Relaxed point defects in HfSn3O8 (Cmmm)

Each is one defect in a periodic cell, named by the atoms that it adds and removes. Nearby atoms may have rearranged, and its site needn't be the most stable one. Unless it was free, the lattice is the bulk crystal's, which may come from another functional.

O in place of one Sn atom (Hf8O65Sn23, charge +2), loosely relaxed in r2SCAN:
96
Lattice="6.7751 -6.7517 -6.4168 6.7751 6.7517 -6.4168 6.7751 -6.7517 6.4168" pbc="T T T"
O 13.52 -1.365 -11.24
O 11.467 -0.037 -9.618
Sn 13.542 -0.017 -9.636
Sn 10.166 3.362 -9.609
O 10.084 -4.683 -7.967
O 16.883 -4.709 -8.037
Sn 13.579 -3.366 -8.027
O 10.115 -2.083 -7.986
O 13.545 -1.325 -8.029
Sn 10.159 -0.015 -8.02
O 10.123 2.034 -8.009
O 8.831 -6.75 -6.396
Hf 6.751 -6.66 -6.362
O 11.465 -6.747 -6.416
O 18.235 -6.73 -6.405
Hf 10.296 -3.371 -6.375
O 12.261 -3.365 -6.405
O 14.867 -3.367 -6.42
O 8.838 0.004 -6.414
O 11.477 -0.021 -6.418
Hf 13.555 -0.007 -6.413
O 8.069 3.301 -6.404
Hf 10.163 3.354 -6.413
O 7.997 -3.06 -6.228
O 7.174 -2.84 -5.142
O 6.944 -1.52 -4.991
O 13.541 -8.091 -4.829
Sn 10.149 -6.763 -4.804
Sn 16.925 -6.767 -4.803
O 6.814 -5.486 -4.767
O 13.55 -5.43 -4.825
O 10.175 -4.697 -4.814
O 16.893 -4.71 -4.798
Sn 13.602 -3.37 -4.797
O 10.188 -2.058 -4.799
O 13.554 -1.318 -4.8
Sn 10.17 0.001 -4.81
O 6.76 1.194 -4.794
O 10.143 2.044 -4.81
Sn 6.745 3.347 -4.809
Sn 13.547 -6.765 -3.251
O 14.836 -10.114 -3.201
Sn 16.909 -10.138 -3.185
O 8.844 -6.783 -3.198
O 11.489 -6.762 -3.212
O 15.601 -6.774 -3.206
Sn 10.204 -3.39 -3.19
O 12.251 -3.375 -3.214
O 14.886 -3.362 -3.187
O 4.725 -0.024 -3.202
O 8.813 -0.05 -3.219
O 11.479 0.014 -3.198
O 5.436 3.322 -3.187
O 8.075 3.328 -3.231
Sn 10.135 3.365 -3.216
O 5.388 -3.33 -3.143
O 8.192 -3.316 -3.126
Sn 6.769 0.041 -3.125
Sn 13.443 -10.112 -1.679
O 13.548 -5.403 -1.673
Sn 6.755 -3.404 -1.684
O 10.138 -8.828 -1.616
O 13.542 -8.058 -1.621
Sn 10.167 -6.778 -1.601
O 6.777 -5.458 -1.608
O 10.19 -4.72 -1.593
Sn 13.551 -3.318 -1.594
O 3.341 -2.056 -1.578
O 10.215 -2.064 -1.577
O 6.762 -1.32 -1.612
O 13.534 -1.289 -1.58
Sn 3.366 -0.001 -1.593
Sn 10.154 -0.008 -1.603
O 6.768 1.336 -1.559
O 12.175 -10.171 -0.161
Hf 13.566 -6.631 -0.126
Hf 10.193 -10.148 0.023
O 8.859 -6.759 0.003
O 11.507 -6.787 0.016
O 12.226 -3.458 0.003
O 5.453 -3.392 -0.026
O 8.074 -3.39 -0.039
Hf 10.138 -3.395 0.015
Hf 6.764 -0.019 0.015
O 8.836 -0.027 0
O 10.163 -8.818 1.61
Sn 10.165 -6.762 1.612
O 6.781 -5.45 1.609
O 10.146 -4.704 1.628
Sn 6.766 -3.399 1.562
O 3.366 -2.07 1.597
O 10.149 -2.079 1.615
O 5.415 -3.383 3.138
Sn 6.778 -6.753 3.226
O 8.848 -6.756 3.214
O 6.822 -5.402 4.818

O in place of one Sn atom (Hf8O65Sn23, charge +1, atomic moments summing to 0.8 μB), loosely relaxed in r2SCAN:
96
Lattice="6.7751 -6.7517 -6.4168 6.7751 6.7517 -6.4168 6.7751 -6.7517 6.4168" pbc="T T T"
O 13.524 -1.342 -11.253
O 11.467 -0.042 -9.616
Sn 13.54 -0.033 -9.627
O 10.094 -4.687 -7.972
O 16.868 -4.715 -8.044
Sn 13.575 -3.38 -8.029
O 10.131 -2.081 -7.991
O 13.543 -1.332 -8.015
Sn 10.16 -0.012 -8.027
O 10.147 2.041 -8.018
O 8.826 -6.743 -6.401
O 11.459 -6.749 -6.412
O 18.229 -6.734 -6.415
Hf 10.27 -3.364 -6.381
O 12.256 -3.376 -6.403
O 14.869 -3.377 -6.43
O 8.844 0.015 -6.421
O 11.477 -0.024 -6.417
Hf 13.558 -0.012 -6.404
O 8.064 3.292 -6.398
Hf 10.144 3.348 -6.408
Hf 6.745 -6.614 -6.349
O 8.023 -3.047 -6.338
O 7.176 -2.823 -5.22
O 6.949 -1.464 -5.02
O 13.535 -8.09 -4.831
Sn 10.129 -6.771 -4.802
Sn 16.928 -6.775 -4.806
O 13.554 -5.432 -4.838
O 10.128 -4.69 -4.804
O 16.898 -4.716 -4.796
Sn 13.617 -3.371 -4.807
O 10.205 -2.071 -4.79
O 13.56 -1.318 -4.798
Sn 10.169 -0.009 -4.808
O 6.754 1.209 -4.796
O 10.143 2.038 -4.807
Sn 6.737 3.368 -4.806
O 6.81 -5.444 -4.714
Sn 13.543 -6.759 -3.256
O 14.845 -10.104 -3.188
Sn 16.911 -10.138 -3.188
O 8.837 -6.776 -3.192
O 11.483 -6.754 -3.227
O 15.6 -6.779 -3.212
Sn 10.283 -3.413 -3.197
O 12.288 -3.367 -3.216
O 14.881 -3.351 -3.187
Sn 16.917 -3.401 -3.208
O 5.427 -3.346 -3.167
O 8.814 -0.058 -3.22
O 4.728 -0.047 -3.204
Sn 6.775 0.016 -3.15
O 11.479 -0.002 -3.196
O 5.433 3.327 -3.188
O 8.069 3.333 -3.233
Sn 10.131 3.364 -3.211
O 8.222 -3.161 -3.02
Sn 13.451 -10.095 -1.659
O 13.551 -5.39 -1.684
O 10.128 -8.831 -1.615
O 13.523 -8.035 -1.632
Sn 10.167 -6.786 -1.609
O 6.775 -5.454 -1.603
O 10.197 -4.723 -1.602
Sn 6.72 -3.424 -1.588
Sn 13.562 -3.307 -1.59
O 3.377 -2.075 -1.593
O 10.165 -2.087 -1.603
O 6.743 -1.35 -1.619
O 13.535 -1.275 -1.552
Sn 3.362 -0.011 -1.593
Sn 10.149 -0.011 -1.607
O 6.768 1.314 -1.577
O 12.175 -10.21 -0.161
Hf 13.56 -6.621 -0.128
Hf 10.209 -10.159 0.013
O 8.86 -6.752 0.003
O 11.499 -6.779 0.011
O 12.223 -3.452 -0.002
O 5.439 -3.401 0.02
O 8.068 -3.399 -0.004
Hf 10.136 -3.422 0.015
Hf 6.762 -0.021 0.009
O 8.832 -0.045 -0.004
O 10.167 -8.831 1.608
Sn 10.166 -6.778 1.612
O 6.778 -5.451 1.617
O 10.148 -4.714 1.63
Sn 6.767 -3.398 1.605
O 3.351 -2.077 1.596
O 10.158 -2.091 1.605
Sn 6.779 -6.754 3.236
O 8.849 -6.767 3.214
O 5.411 -3.378 3.156
O 6.829 -5.399 4.81
